Relaxed structures from a DFT study of a free-standing 0.75 nm diameter [111] nanowire of Ta (Im-3m); 7 atoms per repeat

They can include metastable forms, forms that only their symmetry keeps from distorting, and reference structures, such as a clean host or a free molecule. Many lattices were held, and may come from another functional.

A wire (7 Ta atoms), relaxed in PBEsol:
7
Lattice="2.8655 0 0 0 16.4 0 0 -8.2 14.2028" pbc="T F F"
Ta 0.894 2.847 4.931
Ta 1.971 5.353 4.931
Ta 1.971 1.594 7.101
Ta 0 4.1 7.101
Ta 0.894 6.606 7.101
Ta 0.894 2.847 9.272
Ta 1.971 5.353 9.272

A wire (7 Ta atoms), relaxed in r2SCAN:
7
Lattice="2.8655 0 0 0 16.4 0 0 -8.2 14.2028" pbc="T F F"
Ta 0.92 2.832 4.913
Ta 1.968 5.37 4.918
Ta 1.945 1.571 7.098
Ta 0 4.094 7.098
Ta 0.886 6.627 7.098
Ta 0.897 2.844 9.293
Ta 1.979 5.361 9.292
